Relaxed structures from a DFT study of SiHCl3 adsorbed on bare C54-TiSi2(001)

They can include metastable forms and reference structures, such as a clean host or a free molecule. Learned potentials proposed many of the starting structures, and made any amorphous part.

A slab (Cl3HSi65Ti32), relaxed in r2SCAN+rVV10 with the first 48 atoms held:
101
Lattice="12.5473 0 0 -1.763 12.492 0 0 0 27" pbc="T T F"
Si 4.962 0.254 5
Ti 2.242 0.781 5
Si 12.07 1.307 5
Si 9.447 1.816 5
Ti 6.727 2.342 5
Si 4.008 2.869 5
Si 1.384 3.377 5
Ti 11.212 3.904 5
Si 8.493 4.43 5
Si 5.869 4.939 5
Ti 3.15 5.465 5
Si 0.43 5.992 5
Si 10.354 6.5 5
Ti 7.635 7.027 5
Si 4.915 7.553 5
Si 2.292 8.062 5
Ti -0.428 8.588 5
Si 9.4 9.115 5
Si 6.776 9.623 5
Ti 4.057 10.15 5
Si 1.337 10.676 5
Si -1.286 11.184 5
Ti 8.542 11.711 5
Si 5.822 12.238 5
Ti 0 0 7.127
Si 9.828 0.527 7.127
Si 7.204 1.035 7.127
Ti 4.485 1.562 7.127
Si 1.765 2.088 7.127
Si 11.689 2.596 7.127
Ti 8.97 3.123 7.127
Si 6.25 3.65 7.127
Si 3.627 4.158 7.127
Ti 0.907 4.684 7.127
Si 10.735 5.211 7.127
Si 8.112 5.719 7.127
Ti 5.392 6.246 7.127
Si 2.673 6.773 7.127
Si 0.049 7.281 7.127
Ti 9.877 7.808 7.127
Si 7.157 8.334 7.127
Si 4.534 8.842 7.127
Ti 1.815 9.369 7.127
Si -0.905 9.896 7.127
Si 9.019 10.404 7.127
Ti 6.299 10.931 7.127
Si 3.58 11.457 7.127
Si 0.956 11.965 7.127
Ti 6.276 0.003 9.239
Ti 2.692 3.125 9.248
Si 4.485 5.179 9.248
Ti 8.075 9.374 9.242
Si 2.709 10.459 9.241
Si 3.535 0.575 9.287
Si 0.921 1.058 9.278
Ti 10.756 1.555 9.316
Si 8.061 2.055 9.253
Si 5.421 2.549 9.286
Si -0.025 3.644 9.291
Si 9.874 4.207 9.256
Ti 7.181 4.685 9.345
Si 1.863 5.695 9.323
Ti -0.879 6.243 9.325
Si 8.945 6.82 9.317
Si 6.3 7.306 9.256
Si 0.91 8.306 9.288
Si 10.817 8.816 9.268
Si 5.354 9.948 9.288
Ti 0.022 10.945 9.311
Si 9.864 11.432 9.257
Si 7.241 11.926 9.285
Ti 3.613 7.814 9.352
Si 10.215 3.035 11.306
Si 3.122 9.375 11.336
Si 11.262 0.067 11.37
Ti 8.572 0.735 11.387
Si 5.828 1.204 11.443
Si 3.152 1.899 11.427
Si 7.665 3.144 11.377
Ti 5.005 3.863 11.387
Si 2.262 4.336 11.45
Si 6.688 6.204 11.384
Si 4.166 6.283 11.354
Si 11.098 7.613 11.374
Ti 5.793 8.64 11.382
Si 0.554 9.506 11.369
Ti 10.383 10.126 11.394
Si 7.663 10.586 11.442
Ti 2.195 11.759 11.402
Si -0.505 12.384 11.381
Ti 0.391 2.363 11.48
Si -0.341 4.971 11.468
Ti 9.327 5.471 11.473
Si 8.489 8.199 11.467
Si 4.935 11.311 11.457
Ti 1.481 7.058 11.551
Si 11.732 4.93 13.739
Cl 1.781 7.125 13.823
Cl -0.301 2.859 14.094
Cl 9.6 5.139 14.056
H -0.325 5.565 14.98

A slab (Cl3HSi65Ti32), relaxed in r2SCAN+rVV10 with the first 48 atoms held:
101
Lattice="12.5473 0 0 -1.763 12.492 0 0 0 27" pbc="T T F"
Si 4.962 0.254 5
Ti 2.242 0.781 5
Si 12.07 1.307 5
Si 9.447 1.816 5
Ti 6.727 2.342 5
Si 4.008 2.869 5
Si 1.384 3.377 5
Ti 11.212 3.904 5
Si 8.493 4.43 5
Si 5.869 4.939 5
Ti 3.15 5.465 5
Si 0.43 5.992 5
Si 10.354 6.5 5
Ti 7.635 7.027 5
Si 4.915 7.553 5
Si 2.292 8.062 5
Ti -0.428 8.588 5
Si 9.4 9.115 5
Si 6.776 9.623 5
Ti 4.057 10.15 5
Si 1.337 10.676 5
Si -1.286 11.184 5
Ti 8.542 11.711 5
Si 5.822 12.238 5
Ti 0 0 7.127
Si 9.828 0.527 7.127
Si 7.204 1.035 7.127
Ti 4.485 1.562 7.127
Si 1.765 2.088 7.127
Si 11.689 2.596 7.127
Ti 8.97 3.123 7.127
Si 6.25 3.65 7.127
Si 3.627 4.158 7.127
Ti 0.907 4.684 7.127
Si 10.735 5.211 7.127
Si 8.112 5.719 7.127
Ti 5.392 6.246 7.127
Si 2.673 6.773 7.127
Si 0.049 7.281 7.127
Ti 9.877 7.808 7.127
Si 7.157 8.334 7.127
Si 4.534 8.842 7.127
Ti 1.815 9.369 7.127
Si -0.905 9.896 7.127
Si 9.019 10.404 7.127
Ti 6.299 10.931 7.127
Si 3.58 11.457 7.127
Si 0.956 11.965 7.127
Ti 2.718 3.111 9.244
Ti 8.073 9.379 9.227
Si 9.869 11.434 9.229
Ti 4.503 12.485 9.24
Si 3.541 0.567 9.285
Si 0.926 1.051 9.275
Si 8.052 2.045 9.28
Si 5.441 2.543 9.285
Si -0.019 3.63 9.287
Si 9.885 4.205 9.293
Ti 7.189 4.686 9.341
Si 4.495 5.179 9.253
Si 1.855 5.653 9.286
Ti -0.862 6.237 9.306
Si 8.934 6.822 9.316
Si 6.299 7.316 9.25
Ti 3.591 7.805 9.347
Si 0.898 8.321 9.263
Si 10.807 8.836 9.255
Si 5.35 9.94 9.29
Si 2.727 10.438 9.256
Ti 0.038 10.921 9.305
Si 7.229 11.941 9.309
Ti 10.746 1.585 9.39
Si 11.275 0.037 11.304
Si 6.649 6.189 11.349
Si 11.14 7.66 11.35
Si 5.821 1.217 11.43
Si 3.188 1.923 11.44
Si 7.736 3.2 11.371
Ti 5.024 3.867 11.386
Si -0.304 4.831 11.381
Si 4.107 6.285 11.38
Ti 1.429 6.988 11.36
Si 8.492 8.216 11.434
Ti 5.791 8.629 11.394
Si 3.093 9.332 11.391
Si 0.551 9.458 11.393
Ti 10.362 10.137 11.386
Si 7.648 10.588 11.428
Si 4.937 11.27 11.442
Ti 2.195 11.753 11.394
Si -0.488 12.321 11.357
Ti 8.54 0.715 11.489
Ti 0.493 2.315 11.495
Si 10.289 3.082 11.541
Si 2.309 4.32 11.461
Ti 9.379 5.555 11.556
Si 10.463 2.516 13.796
Cl 9.297 5.64 13.847
Cl 9.219 0.769 14.037
Cl -0.017 1.949 14.06
H 10.216 3.195 15.085

A slab (Cl3HSi65Ti32), relaxed in r2SCAN+rVV10 with the first 48 atoms held:
101
Lattice="12.5473 0 0 -1.763 12.492 0 0 0 27" pbc="T T F"
Si 4.962 0.254 5
Ti 2.242 0.781 5
Si 12.07 1.307 5
Si 9.447 1.816 5
Ti 6.727 2.342 5
Si 4.008 2.869 5
Si 1.384 3.377 5
Ti 11.212 3.904 5
Si 8.493 4.43 5
Si 5.869 4.939 5
Ti 3.15 5.465 5
Si 0.43 5.992 5
Si 10.354 6.5 5
Ti 7.635 7.027 5
Si 4.915 7.553 5
Si 2.292 8.062 5
Ti -0.428 8.588 5
Si 9.4 9.115 5
Si 6.776 9.623 5
Ti 4.057 10.15 5
Si 1.337 10.676 5
Si -1.286 11.184 5
Ti 8.542 11.711 5
Si 5.822 12.238 5
Ti 0 0 7.127
Si 9.828 0.527 7.127
Si 7.204 1.035 7.127
Ti 4.485 1.562 7.127
Si 1.765 2.088 7.127
Si 11.689 2.596 7.127
Ti 8.97 3.123 7.127
Si 6.25 3.65 7.127
Si 3.627 4.158 7.127
Ti 0.907 4.684 7.127
Si 10.735 5.211 7.127
Si 8.112 5.719 7.127
Ti 5.392 6.246 7.127
Si 2.673 6.773 7.127
Si 0.049 7.281 7.127
Ti 9.877 7.808 7.127
Si 7.157 8.334 7.127
Si 4.534 8.842 7.127
Ti 1.815 9.369 7.127
Si -0.905 9.896 7.127
Si 9.019 10.404 7.127
Ti 6.299 10.931 7.127
Si 3.58 11.457 7.127
Si 0.956 11.965 7.127
Ti 2.694 3.12 9.249
Si 9.861 4.216 9.237
Ti -0.876 6.246 9.243
Ti 8.082 9.369 9.244
Si 9.887 11.407 9.244
Ti 6.275 0.004 9.25
Si 3.537 0.58 9.295
Si 0.91 1.063 9.282
Ti 10.757 1.568 9.338
Si 8.061 2.054 9.276
Si 5.432 2.542 9.296
Si -0.034 3.695 9.314
Ti 7.173 4.688 9.338
Si 4.479 5.174 9.264
Si 1.853 5.665 9.292
Si 8.931 6.826 9.281
Si 6.296 7.317 9.264
Si 0.909 8.299 9.262
Si 10.824 8.787 9.281
Si 5.354 9.951 9.293
Si 2.726 10.442 9.264
Ti 0.031 10.927 9.335
Si 7.241 11.918 9.321
Ti 3.603 7.807 9.355
Si 11.278 0.011 11.339
Si 10.228 3.134 11.325
Ti 0.331 2.355 11.446
Si 7.705 3.202 11.388
Ti 5.015 3.853 11.397
Ti 9.336 5.527 11.386
Si 6.653 6.202 11.396
Si 4.143 6.283 11.397
Ti 1.444 6.979 11.389
Ti 5.767 8.641 11.388
Si 3.065 9.332 11.397
Si 0.554 9.418 11.392
Ti 10.426 10.088 11.382
Ti 2.185 11.76 11.399
Si -0.512 12.396 11.402
Ti 8.64 0.763 11.451
Si 5.868 1.185 11.476
Si 3.095 1.933 11.467
Si 2.24 4.296 11.471
Si -0.474 5.079 11.475
Si 11.247 7.44 11.452
Si 8.516 8.169 11.45
Si 7.708 10.524 11.489
Si 4.957 11.317 11.469
Cl 9.066 1.058 14.147
Cl -0.26 2.287 14.148
H 9.752 11.953 14.164
Si 11.034 0.733 14.703
Cl 11.037 0.736 16.731

A slab (Cl3HSi65Ti32), relaxed in r2SCAN+rVV10 with the first 48 atoms held:
101
Lattice="12.5473 0 0 -1.763 12.492 0 0 0 27" pbc="T T F"
Si 4.962 0.254 5
Ti 2.242 0.781 5
Si 12.07 1.307 5
Si 9.447 1.816 5
Ti 6.727 2.342 5
Si 4.008 2.869 5
Si 1.384 3.377 5
Ti 11.212 3.904 5
Si 8.493 4.43 5
Si 5.869 4.939 5
Ti 3.15 5.465 5
Si 0.43 5.992 5
Si 10.354 6.5 5
Ti 7.635 7.027 5
Si 4.915 7.553 5
Si 2.292 8.062 5
Ti -0.428 8.588 5
Si 9.4 9.115 5
Si 6.776 9.623 5
Ti 4.057 10.15 5
Si 1.337 10.676 5
Si -1.286 11.184 5
Ti 8.542 11.711 5
Si 5.822 12.238 5
Ti 0 0 7.127
Si 9.828 0.527 7.127
Si 7.204 1.035 7.127
Ti 4.485 1.562 7.127
Si 1.765 2.088 7.127
Si 11.689 2.596 7.127
Ti 8.97 3.123 7.127
Si 6.25 3.65 7.127
Si 3.627 4.158 7.127
Ti 0.907 4.684 7.127
Si 10.735 5.211 7.127
Si 8.112 5.719 7.127
Ti 5.392 6.246 7.127
Si 2.673 6.773 7.127
Si 0.049 7.281 7.127
Ti 9.877 7.808 7.127
Si 7.157 8.334 7.127
Si 4.534 8.842 7.127
Ti 1.815 9.369 7.127
Si -0.905 9.896 7.127
Si 9.019 10.404 7.127
Ti 6.299 10.931 7.127
Si 3.58 11.457 7.127
Si 0.956 11.965 7.127
Ti 6.277 -0.001 9.247
Ti 2.699 3.12 9.243
Ti -0.881 6.248 9.241
Ti 8.088 9.368 9.247
Si 3.538 0.576 9.289
Si 0.905 1.083 9.277
Ti 10.756 1.563 9.347
Si 8.065 2.051 9.261
Si 5.431 2.541 9.286
Si -0.032 3.691 9.314
Si 9.882 4.191 9.256
Si 4.484 5.181 9.261
Si 1.851 5.669 9.293
Si 8.933 6.825 9.29
Si 6.3 7.319 9.261
Ti 3.604 7.807 9.348
Si 0.905 8.299 9.265
Si 10.823 8.79 9.291
Si 5.354 9.947 9.291
Si 2.724 10.437 9.262
Ti 0.026 10.93 9.344
Si 9.883 11.423 9.261
Si 7.245 11.912 9.29
Ti 7.18 4.684 9.351
Si 11.273 0.032 11.387
Ti 8.598 0.73 11.387
Si 3.173 1.925 11.437
Si 10.229 3.084 11.375
Si 7.714 3.158 11.395
Ti 5.049 3.864 11.377
Si 2.298 4.319 11.444
Ti 9.337 5.51 11.388
Si 6.653 6.214 11.393
Si 4.136 6.285 11.4
Ti 1.44 6.975 11.398
Ti 5.76 8.639 11.39
Si 3.072 9.326 11.393
Si 0.557 9.416 11.396
Ti 10.418 10.103 11.392
Ti 2.178 11.753 11.394
Si -0.515 12.43 11.388
Si 5.85 1.178 11.471
Ti 0.403 2.405 11.473
Si -0.48 5.075 11.457
Si 11.236 7.436 11.46
Si 8.512 8.184 11.469
Si 7.676 10.541 11.473
Si 4.915 11.313 11.472
Cl 0.135 2.358 14.133
H 2.912 3.131 14.482
Cl 1.202 5.432 14.99
Si 1.622 3.451 15.094
Cl 1.557 2.865 17.037

A slab (Cl3HSi65Ti32), relaxed in r2SCAN+rVV10 with the first 48 atoms held:
101
Lattice="12.5473 0 0 -1.763 12.492 0 0 0 27" pbc="T T F"
Si 4.962 0.254 5
Ti 2.242 0.781 5
Si 12.07 1.307 5
Si 9.447 1.816 5
Ti 6.727 2.342 5
Si 4.008 2.869 5
Si 1.384 3.377 5
Ti 11.212 3.904 5
Si 8.493 4.43 5
Si 5.869 4.939 5
Ti 3.15 5.465 5
Si 0.43 5.992 5
Si 10.354 6.5 5
Ti 7.635 7.027 5
Si 4.915 7.553 5
Si 2.292 8.062 5
Ti -0.428 8.588 5
Si 9.4 9.115 5
Si 6.776 9.623 5
Ti 4.057 10.15 5
Si 1.337 10.676 5
Si -1.286 11.184 5
Ti 8.542 11.711 5
Si 5.822 12.238 5
Ti 0 0 7.127
Si 9.828 0.527 7.127
Si 7.204 1.035 7.127
Ti 4.485 1.562 7.127
Si 1.765 2.088 7.127
Si 11.689 2.596 7.127
Ti 8.97 3.123 7.127
Si 6.25 3.65 7.127
Si 3.627 4.158 7.127
Ti 0.907 4.684 7.127
Si 10.735 5.211 7.127
Si 8.112 5.719 7.127
Ti 5.392 6.246 7.127
Si 2.673 6.773 7.127
Si 0.049 7.281 7.127
Ti 9.877 7.808 7.127
Si 7.157 8.334 7.127
Si 4.534 8.842 7.127
Ti 1.815 9.369 7.127
Si -0.905 9.896 7.127
Si 9.019 10.404 7.127
Ti 6.299 10.931 7.127
Si 3.58 11.457 7.127
Si 0.956 11.965 7.127
Ti 6.271 0.001 9.248
Ti 2.694 3.125 9.239
Ti 11.663 6.245 9.248
Ti 8.089 9.37 9.247
Si 3.54 0.579 9.294
Si 0.908 1.066 9.263
Si 8.056 2.053 9.256
Si 5.426 2.554 9.32
Si -0.039 3.704 9.286
Si 9.875 4.194 9.262
Ti 7.183 4.684 9.346
Si 4.487 5.164 9.276
Si 1.852 5.672 9.285
Si 8.932 6.825 9.291
Si 6.294 7.316 9.26
Ti 3.604 7.808 9.34
Si 0.906 8.298 9.261
Si 10.823 8.79 9.293
Si 5.355 9.948 9.288
Si 2.725 10.435 9.262
Ti 0.026 10.93 9.348
Si 9.877 11.42 9.262
Si 7.242 11.914 9.29
Ti 10.759 1.562 9.352
Si 11.291 0.034 11.393
Ti 8.601 0.734 11.39
Ti 0.349 2.384 11.381
Si 10.222 3.087 11.397
Si 7.703 3.157 11.374
Si 2.227 4.327 11.423
Ti 9.343 5.516 11.388
Si 6.67 6.219 11.385
Si 4.148 6.319 11.384
Ti 1.452 6.981 11.395
Ti 5.759 8.638 11.392
Si 3.068 9.312 11.393
Si 0.553 9.408 11.391
Ti 10.417 10.098 11.392
Ti 2.184 11.75 11.387
Si -0.502 12.453 11.404
Si 5.86 1.155 11.482
Si 3.095 1.941 11.451
Ti 4.99 3.856 11.472
Si -0.454 5.06 11.469
Si 11.265 7.421 11.473
Si 8.5 8.198 11.473
Si 7.667 10.558 11.466
Si 4.94 11.29 11.454
Cl 5.257 3.97 14.125
H 3.734 1.507 14.36
Si 3.854 2.771 15.085
Cl 2.092 3.76 15.202
Cl 4.575 2.471 16.959

A slab (Cl3HSi65Ti32), relaxed in r2SCAN+rVV10 with the first 48 atoms held:
101
Lattice="12.5473 0 0 -1.763 12.492 0 0 0 27" pbc="T T F"
Si 4.962 0.254 5
Ti 2.242 0.781 5
Si 12.07 1.307 5
Si 9.447 1.816 5
Ti 6.727 2.342 5
Si 4.008 2.869 5
Si 1.384 3.377 5
Ti 11.212 3.904 5
Si 8.493 4.43 5
Si 5.869 4.939 5
Ti 3.15 5.465 5
Si 0.43 5.992 5
Si 10.354 6.5 5
Ti 7.635 7.027 5
Si 4.915 7.553 5
Si 2.292 8.062 5
Ti -0.428 8.588 5
Si 9.4 9.115 5
Si 6.776 9.623 5
Ti 4.057 10.15 5
Si 1.337 10.676 5
Si -1.286 11.184 5
Ti 8.542 11.711 5
Si 5.822 12.238 5
Ti 0 0 7.127
Si 9.828 0.527 7.127
Si 7.204 1.035 7.127
Ti 4.485 1.562 7.127
Si 1.765 2.088 7.127
Si 11.689 2.596 7.127
Ti 8.97 3.123 7.127
Si 6.25 3.65 7.127
Si 3.627 4.158 7.127
Ti 0.907 4.684 7.127
Si 10.735 5.211 7.127
Si 8.112 5.719 7.127
Ti 5.392 6.246 7.127
Si 2.673 6.773 7.127
Si 0.049 7.281 7.127
Ti 9.877 7.808 7.127
Si 7.157 8.334 7.127
Si 4.534 8.842 7.127
Ti 1.815 9.369 7.127
Si -0.905 9.896 7.127
Si 9.019 10.404 7.127
Ti 6.299 10.931 7.127
Si 3.58 11.457 7.127
Si 0.956 11.965 7.127
Si 8.079 2.036 9.244
Ti 2.718 3.108 9.234
Si 4.493 5.176 9.248
Si 6.302 7.314 9.245
Ti 8.089 9.371 9.241
Ti 4.511 12.489 9.239
Si 3.544 0.561 9.285
Si 0.927 1.055 9.257
Ti 10.76 1.552 9.316
Si 5.436 2.544 9.286
Si -0.026 3.674 9.274
Si 9.877 4.196 9.29
Si 1.838 5.662 9.321
Ti -0.876 6.246 9.315
Si 8.94 6.805 9.338
Si 0.91 8.3 9.286
Si 10.81 8.821 9.277
Si 5.36 9.943 9.286
Si 2.717 10.445 9.253
Ti 0.027 10.932 9.314
Si 9.866 11.437 9.263
Si 7.245 11.919 9.285
Ti 7.179 4.68 9.357
Ti 3.603 7.804 9.356
Si 7.672 3.114 11.346
Si 11.289 0.094 11.376
Ti 8.593 0.732 11.4
Si 3.128 1.899 11.437
Ti 0.407 2.357 11.397
Si 10.234 3.008 11.377
Ti 5.001 3.853 11.378
Si -0.303 4.901 11.388
Si 6.652 6.223 11.35
Si 4.127 6.273 11.36
Ti 5.781 8.63 11.382
Si 3.085 9.359 11.367
Si 0.515 9.466 11.379
Ti 10.391 10.121 11.401
Si 7.64 10.592 11.426
Si 4.961 11.283 11.439
Ti 2.199 11.757 11.4
Si -0.496 12.397 11.372
Si 5.835 1.187 11.452
Si 2.305 4.261 11.46
Ti 1.446 6.982 11.498
Si 11.216 7.512 11.499
Si 8.518 8.195 11.466
Ti 9.338 5.469 11.564
Si -0.605 6.929 13.654
Cl 8.95 5.44 13.818
Cl 1.582 7.09 13.984
H 11.727 5.715 14.462
Cl 11.275 8.551 14.796

A slab (Cl3HSi65Ti32), relaxed in r2SCAN+rVV10 with the first 48 atoms held:
101
Lattice="12.5473 0 0 -1.763 12.492 0 0 0 27" pbc="T T F"
Si 4.962 0.254 5
Ti 2.242 0.781 5
Si 12.07 1.307 5
Si 9.447 1.816 5
Ti 6.727 2.342 5
Si 4.008 2.869 5
Si 1.384 3.377 5
Ti 11.212 3.904 5
Si 8.493 4.43 5
Si 5.869 4.939 5
Ti 3.15 5.465 5
Si 0.43 5.992 5
Si 10.354 6.5 5
Ti 7.635 7.027 5
Si 4.915 7.553 5
Si 2.292 8.062 5
Ti -0.428 8.588 5
Si 9.4 9.115 5
Si 6.776 9.623 5
Ti 4.057 10.15 5
Si 1.337 10.676 5
Si -1.286 11.184 5
Ti 8.542 11.711 5
Si 5.822 12.238 5
Ti 0 0 7.127
Si 9.828 0.527 7.127
Si 7.204 1.035 7.127
Ti 4.485 1.562 7.127
Si 1.765 2.088 7.127
Si 11.689 2.596 7.127
Ti 8.97 3.123 7.127
Si 6.25 3.65 7.127
Si 3.627 4.158 7.127
Ti 0.907 4.684 7.127
Si 10.735 5.211 7.127
Si 8.112 5.719 7.127
Ti 5.392 6.246 7.127
Si 2.673 6.773 7.127
Si 0.049 7.281 7.127
Ti 9.877 7.808 7.127
Si 7.157 8.334 7.127
Si 4.534 8.842 7.127
Ti 1.815 9.369 7.127
Si -0.905 9.896 7.127
Si 9.019 10.404 7.127
Ti 6.299 10.931 7.127
Si 3.58 11.457 7.127
Si 0.956 11.965 7.127
Ti 11.645 6.258 9.244
Ti 8.096 9.375 9.24
Si 2.73 10.428 9.229
Ti 4.526 12.482 9.227
Si 3.556 0.532 9.254
Si 0.917 1.048 9.264
Ti 10.771 1.564 9.347
Si 8.063 2.054 9.251
Si 5.429 2.546 9.315
Ti 2.679 3.132 9.306
Si -0.039 3.715 9.287
Si 9.867 4.19 9.253
Ti 7.174 4.683 9.34
Si 4.479 5.163 9.293
Si 1.833 5.74 9.286
Si 8.922 6.825 9.285
Si 6.311 7.323 9.28
Si 0.889 8.318 9.275
Si 10.822 8.802 9.285
Si 5.37 9.92 9.309
Ti 0.014 10.94 9.305
Si 9.872 11.422 9.256
Si 7.25 11.92 9.29
Ti 3.617 7.785 9.39
Si 3.221 1.709 11.349
Si 7.718 3.182 11.349
Si 3.09 9.333 11.304
Si 11.273 0.038 11.39
Ti 8.576 0.741 11.393
Si 5.873 1.155 11.433
Ti 0.39 2.382 11.361
Si 10.259 3.086 11.381
Si 2.125 4.54 11.38
Ti 9.342 5.504 11.387
Si 6.63 6.169 11.372
Si 11.178 7.447 11.44
Si 8.542 8.152 11.431
Si 0.542 9.539 11.357
Ti 10.407 10.109 11.395
Si 7.666 10.591 11.442
Si 4.954 11.276 11.428
Ti 2.238 11.725 11.386
Si -0.497 12.403 11.394
Si -0.49 5.048 11.461
Si 4.078 6.287 11.542
Ti 1.326 7.054 11.493
Ti 5.825 8.654 11.488
Ti 4.984 3.813 11.555
Cl 5.048 3.73 13.847
Si 3.899 6.853 13.797
Cl 5.145 8.602 14.033
Cl 1.832 7.421 14.06
H 4.15 6.184 15.089

A slab (Cl3HSi65Ti32), relaxed in rev-vdW-DF2 with the first 48 atoms held:
101
Lattice="12.6175 0 0 -1.7729 12.5619 0 0 0 27.1512" pbc="T T F"
Si 4.99 0.255 5.028
Ti 2.255 0.785 5.028
Si 12.138 1.314 5.028
Si 9.5 1.826 5.028
Ti 6.765 2.355 5.028
Si 4.03 2.885 5.028
Si 1.392 3.396 5.028
Ti 11.275 3.926 5.028
Si 8.541 4.455 5.028
Si 5.902 4.967 5.028
Ti 3.168 5.496 5.028
Si 0.432 6.026 5.028
Si 10.412 6.536 5.028
Ti 7.678 7.066 5.028
Si 4.942 7.595 5.028
Si 2.305 8.107 5.028
Ti -0.43 8.636 5.028
Si 9.453 9.166 5.028
Si 6.814 9.677 5.028
Ti 4.08 10.207 5.028
Si 1.344 10.736 5.028
Si -1.293 11.247 5.028
Ti 8.59 11.777 5.028
Si 5.855 12.306 5.028
Ti 0 0 7.167
Si 9.883 0.53 7.167
Si 7.244 1.041 7.167
Ti 4.51 1.571 7.167
Si 1.775 2.1 7.167
Si 11.755 2.611 7.167
Ti 9.02 3.141 7.167
Si 6.285 3.67 7.167
Si 3.647 4.181 7.167
Ti 0.912 4.71 7.167
Si 10.795 5.24 7.167
Si 8.157 5.751 7.167
Ti 5.422 6.281 7.167
Si 2.688 6.811 7.167
Si 0.049 7.322 7.167
Ti 9.932 7.852 7.167
Si 7.197 8.381 7.167
Si 4.559 8.892 7.167
Ti 1.825 9.421 7.167
Si -0.91 9.951 7.167
Si 9.069 10.462 7.167
Ti 6.334 10.992 7.167
Si 3.6 11.521 7.167
Si 0.961 12.032 7.167
Si 3.604 0.489 9.292
Si 8.088 2.12 9.341
Si 5.423 2.617 9.306
Si 0.005 3.642 9.342
Si 9.938 4.197 9.334
Ti 7.212 4.72 9.296
Si 4.484 5.289 9.331
Si 1.809 5.791 9.296
Si 9.011 6.791 9.339
Si 6.366 7.292 9.331
Ti 3.622 7.854 9.297
Si 0.882 8.414 9.335
Si 10.856 8.897 9.318
Si 5.418 9.923 9.307
Si 2.769 10.414 9.337
Ti 0.035 10.979 9.29
Si 9.917 11.549 9.327
Si 7.24 12.052 9.33
Si 0.931 1.003 9.378
Ti 10.813 1.569 9.368
Ti 2.722 3.137 9.398
Ti -0.882 6.28 9.353
Ti 8.135 9.413 9.377
Ti 4.533 12.552 9.376
Si 5.809 1.49 11.444
Si 3.274 1.615 11.4
Si 7.676 3.428 11.422
Ti 4.908 3.951 11.418
Si 2.223 4.689 11.411
Si -0.365 4.853 11.448
Ti 5.938 8.61 11.45
Ti 10.355 10.219 11.446
Si 5.043 11.061 11.44
Ti 2.334 11.732 11.442
Si 11.408 0.209 11.461
Ti 8.481 0.806 11.515
Si 10.456 2.895 11.496
Ti 9.494 5.449 11.547
Si 6.702 5.986 11.471
Si 4.085 6.637 11.514
Ti 1.307 7.098 11.451
Si 11.225 7.72 11.451
Si 8.664 7.963 11.461
Si 3.175 9.065 11.516
Si 0.478 9.746 11.494
Si 7.622 10.892 11.451
Si -0.365 12.176 11.518
Ti 0.578 2.341 11.619
Si 10.198 2.648 13.799
Cl 0.967 2.434 13.88
Cl 8.506 1.282 14.082
Cl 9.526 4.699 14.175
H 10.94 2.364 15.062

A slab (Cl3HSi65Ti32), relaxed in vdW-DF2 with the first 48 atoms held:
101
Lattice="12.8861 0 0 -1.8106 12.8293 0 0 0 27.729" pbc="T T F"
Si 5.096 0.261 5.135
Ti 2.303 0.802 5.135
Si 12.396 1.342 5.135
Si 9.702 1.865 5.135
Ti 6.909 2.405 5.135
Si 4.116 2.946 5.135
Si 1.421 3.468 5.135
Ti 11.515 4.009 5.135
Si 8.722 4.55 5.135
Si 6.028 5.072 5.135
Ti 3.235 5.613 5.135
Si 0.442 6.154 5.135
Si 10.634 6.676 5.135
Ti 7.841 7.217 5.135
Si 5.048 7.757 5.135
Si 2.354 8.28 5.135
Ti -0.44 8.82 5.135
Si 9.654 9.361 5.135
Si 6.959 9.883 5.135
Ti 4.166 10.424 5.135
Si 1.373 10.964 5.135
Si -1.321 11.486 5.135
Ti 8.773 12.027 5.135
Si 5.979 12.568 5.135
Ti 0 0 7.319
Si 10.093 0.541 7.319
Si 7.399 1.063 7.319
Ti 4.606 1.604 7.319
Si 1.813 2.144 7.319
Si 12.005 2.666 7.319
Ti 9.212 3.207 7.319
Si 6.419 3.749 7.319
Si 3.725 4.27 7.319
Ti 0.931 4.811 7.319
Si 11.025 5.352 7.319
Si 8.331 5.873 7.319
Ti 5.538 6.415 7.319
Si 2.745 6.956 7.319
Si 0.05 7.478 7.319
Ti 10.144 8.019 7.319
Si 7.35 8.559 7.319
Si 4.656 9.081 7.319
Ti 1.864 9.622 7.319
Si -0.929 10.163 7.319
Si 9.262 10.685 7.319
Ti 6.469 11.226 7.319
Si 3.677 11.766 7.319
Si 0.982 12.288 7.319
Si 10.014 4.326 9.448
Si 4.668 5.303 9.43
Si 2.732 10.737 9.433
Si 10.278 11.712 9.449
Si 3.613 0.631 9.475
Ti 11.049 1.603 9.508
Si 8.286 2.197 9.549
Si 5.597 2.576 9.475
Si 0.131 3.702 9.511
Si 1.753 5.909 9.489
Si 9.119 7.026 9.513
Si 6.48 7.439 9.53
Ti 3.699 8.02 9.538
Si 0.922 8.598 9.533
Si 11.17 9.006 9.512
Si 5.647 10.13 9.49
Si 7.264 12.333 9.509
Si 0.926 1.015 9.556
Ti 2.776 3.236 9.576
Ti 7.328 4.836 9.57
Ti 11.971 6.375 9.579
Ti 8.317 9.66 9.583
Ti 0.072 11.203 9.574
Ti 4.623 12.801 9.581
Si 11.352 3.69 11.327
Si 8.918 12.323 11.32
Si 3.447 5.969 11.443
Si 3.969 10.09 11.446
Ti 5.127 3.935 11.566
Ti 9.617 5.668 11.614
Ti 1.192 7.151 11.638
Ti 6.207 8.881 11.636
Ti 10.668 10.359 11.607
Ti 2.276 12.11 11.572
Ti 8.585 0.842 11.691
Si 5.849 1.462 11.719
Si 3.366 1.759 11.713
Ti 0.634 2.372 11.704
Si 8.104 3.448 11.682
Si -0.718 12.589 11.688
Si 6.146 6.311 11.754
Si 11.381 7.881 11.754
Si 8.908 8.144 11.755
Si 1.273 9.725 11.759
Si 2.622 3.876 12.491
Si 12.073 5.75 12.536
Si 8.213 10.27 12.545
Si 4.787 12.185 12.509
H 9.894 12.363 14.464
Cl 9.465 1.427 14.562
Cl -0.104 2.261 14.553
Si 11.382 0.8 15.12
Cl 11.443 0.639 17.169
